Relaxed crystal structures

IrGe2 (Cmce), relaxed in r2SCAN:
{"group": "Cmce", "cell": {"a": 11.533, "b": 5.84, "c": 5.851}, "sites": [["Ir", "8d", 0.1197, 0, 0], ["Ge", "8e", 0.25, 0.2489, 0.25], ["Ge", "8f", 0, 0.15, 0.6496]]}

IrGe2 (I41/acd), relaxed in r2SCAN:
{"group": "I4_1/acd", "origin": 2, "cell": {"a": 5.843, "c": 23.087}, "sites": [["Ir", "16d", 0, 0.25, 0.3153], ["Ge", "16e", 0.2487, 0, 0.25], ["Ge", "16f", 0.1496, 0.3996, 0.125]]}

IrGe2 (P2/m), relaxed in r2SCAN:
{"group": "P2/m", "cell": {"a": 5.831, "b": 2.92, "c": 8.997, "beta": 99.01}, "sites": [["Ir", "1a", 0, 0, 0], ["Ir", "2n", 0.4205, 0.5, 0.6453], ["Ge", "2m", 0.1306, 0, 0.753], ["Ge", "2m", 0.2477, 0, 0.4172], ["Ge", "2n", 0.3493, 0.5, 0.0879]]}
